Relaxed structures: P63/mmc YSF(10-10) on Fm-3m CaS(100)

1 cell of YSF(10-10) on 4 of CaS(100), with [1-210] along [011]; the film is strained by −0.2% and −3.8% in the plane and +1.4% along its normal. The learned potential PET-MAD placed the film on the substrate, for up to three pairs of terminations. DFT then relaxed up to 6 Å on each side of the interface, with the rest of the substrate held and the rest of the film rigid, and the same atoms of each slab alone.

The interface (28 Ca, 24 F, 52 S and 24 Y atoms), relaxed in r2SCAN+rVV10:
128
Lattice="4.0193 0 0 0 16.0772 0 0 0 56" pbc="T T F"
S 2.013 2.008 7.515
S 2.013 6.027 7.515
S 2.013 10.046 7.515
S 2.013 14.066 7.515
Ca 0.003 4.017 7.597
Ca 0.003 8.036 7.597
Ca 0.003 12.055 7.597
Ca 0.003 16.074 7.597
S 0.001 -0.001 10.39
Ca 2.012 2.009 10.355
S 0.001 4.019 10.39
Ca 2.012 6.028 10.355
S 0.001 8.038 10.39
Ca 2.012 10.047 10.355
S 0.001 12.057 10.39
Ca 2.012 14.067 10.355
Ca 0 0 13.213
S 2.01 2.01 13.213
Ca 0 4.019 13.213
S 2.01 6.029 13.213
Ca 0 8.039 13.213
S 2.01 10.048 13.213
Ca 0 12.058 13.213
S 2.01 14.067 13.213
S 0 0 16.055
Ca 2.01 2.01 16.055
S 0 4.019 16.055
Ca 2.01 6.029 16.055
S 0 8.039 16.055
Ca 2.01 10.048 16.055
S 0 12.058 16.055
Ca 2.01 14.067 16.055
Ca 0 0 18.897
S 2.01 2.01 18.897
Ca 0 4.019 18.897
S 2.01 6.029 18.897
Ca 0 8.039 18.897
S 2.01 10.048 18.897
Ca 0 12.058 18.897
S 2.01 14.067 18.897
Ca 2.015 2.022 21.731
Ca 2.017 10.054 21.719
S 0.014 12.074 21.695
Ca 2.025 14.068 21.716
S 0.014 16.07 21.685
S 4.007 4.031 21.802
Ca 1.986 6.019 21.788
S 4.009 8.027 21.763
Ca 0.039 16.037 24.42
S 2.055 1.909 24.52
S 2.053 10.151 24.501
Ca 0.034 12.1 24.458
Ca 4.007 8.171 24.581
S 2.041 14.076 24.6
Ca 3.968 3.912 24.706
S 1.854 6.028 24.715
F 3.532 5.317 27.007
S 0.936 8.486 27.327
S 1.174 3.067 27.616
Y 1.523 5.852 27.565
Y 3.163 1.867 28.791
Y 2.971 9.214 28.893
F 3.112 13.854 28.925
F 2.95 6.876 29.055
F 1.015 5.537 29.808
S 1.002 10.988 29.783
S 1.139 0.343 29.919
Y 1.093 13.704 30.057
S 3.1 3.164 31.113
Y 3.098 5.835 31.147
F 3.09 13.373 31.276
S 3.079 8.456 31.465
F 1.082 5.819 32.23
Y 1.088 1.774 32.271
Y 1.071 9.966 32.307
F 1.079 14.201 32.284
S 3.089 0.503 33.505
F 3.091 5.883 33.503
S 3.089 11.258 33.507
Y 3.091 13.919 33.496
S 1.078 3.22 34.663
Y 1.081 5.88 34.677
S 1.081 8.541 34.664
F 1.082 13.92 34.67
Y 3.089 1.861 35.852
F 3.091 5.877 35.852
Y 3.089 9.899 35.854
F 3.091 13.918 35.857
S 1.08 0.503 37.041
F 1.081 5.883 37.038
S 1.079 11.258 37.042
Y 1.082 13.919 37.031
S 3.087 3.22 38.199
Y 3.091 5.88 38.213
S 3.091 8.541 38.2
F 3.091 13.92 38.206
Y 1.079 1.861 39.387
F 1.081 5.877 39.387
Y 1.079 9.899 39.389
F 1.082 13.918 39.392
S 3.089 0.503 40.576
F 3.091 5.883 40.574
S 3.089 11.258 40.578
Y 3.091 13.919 40.566
S 1.078 3.22 41.734
Y 1.081 5.88 41.748
S 1.081 8.541 41.735
F 1.082 13.92 41.741
Y 3.09 1.966 42.978
F 3.092 5.557 42.968
Y 3.091 9.831 42.957
F 3.092 13.947 43.002
S 1.081 11.332 43.831
F 1.083 6.428 43.971
S 1.08 0.548 44.118
Y 1.081 13.948 44.069
Y 3.09 6.09 45.187
S 3.092 3.346 45.37
F 3.091 14.29 45.397
S 3.093 8.804 45.483
F 1.081 13.01 46.225
F 1.081 5.94 46.333
Y 1.081 10.604 46.427
Y 1.084 1.778 46.469
Y 3.091 13.917 47.578
S 3.095 0.623 47.725
S 3.091 11.274 48.005
F 1.083 14.146 48.477

The strained slab of P63/mmc YSF(10-10) alone (24 F, 24 S and 24 Y atoms), relaxed in r2SCAN+rVV10:
72
Lattice="4.0193 0 0 0 16.0772 0 0 0 35.84" pbc="T T F"
F 3.097 6.108 7.074
S 1.087 3.239 7.534
S 1.087 8.642 7.856
Y 1.088 5.881 7.975
Y 3.096 2.576 9.114
Y 3.097 9.841 9.072
F 3.097 13.978 9.232
F 3.096 4.99 9.315
S 1.086 0.777 10.067
F 1.086 6.236 10.161
S 1.087 11.397 10.182
Y 1.086 14.14 10.361
S 3.095 8.594 11.417
Y 3.096 5.925 11.485
F 3.097 14.473 11.579
S 3.095 3.31 11.712
F 1.086 5.926 12.549
Y 1.085 1.803 12.58
Y 1.085 10.012 12.564
F 1.087 13.62 12.58
S 3.094 0.514 13.804
F 3.096 5.894 13.802
S 3.094 11.27 13.806
Y 3.096 13.93 13.795
S 1.083 3.231 14.962
Y 1.086 5.892 14.977
S 1.087 8.553 14.963
F 1.087 13.931 14.969
Y 3.094 1.872 16.151
F 3.096 5.888 16.151
Y 3.094 9.911 16.153
F 3.096 13.929 16.156
S 1.085 0.514 17.34
F 1.086 5.894 17.337
S 1.084 11.27 17.341
Y 1.087 13.93 17.33
S 3.092 3.231 18.498
Y 3.096 5.892 18.512
S 3.096 8.553 18.499
F 3.096 13.931 18.505
Y 1.085 1.872 19.686
F 1.086 5.888 19.686
Y 1.084 9.911 19.688
F 1.087 13.929 19.691
S 3.094 0.514 20.875
F 3.096 5.894 20.873
S 3.094 11.27 20.877
Y 3.096 13.93 20.866
S 1.083 3.231 22.033
Y 1.086 5.892 22.047
S 1.087 8.553 22.034
F 1.087 13.931 22.04
Y 3.095 1.977 23.277
F 3.097 5.569 23.267
Y 3.096 9.842 23.256
F 3.097 13.958 23.301
S 1.087 11.343 24.13
F 1.088 6.44 24.271
S 1.085 0.559 24.417
Y 1.086 13.96 24.368
Y 3.095 6.101 25.486
S 3.097 3.357 25.669
F 3.096 14.301 25.696
S 3.098 8.816 25.782
F 1.086 13.021 26.524
F 1.086 5.952 26.633
Y 1.086 10.615 26.726
Y 1.089 1.789 26.768
Y 3.096 13.929 27.877
S 3.1 0.634 28.024
S 3.096 11.286 28.304
F 1.088 14.157 28.776
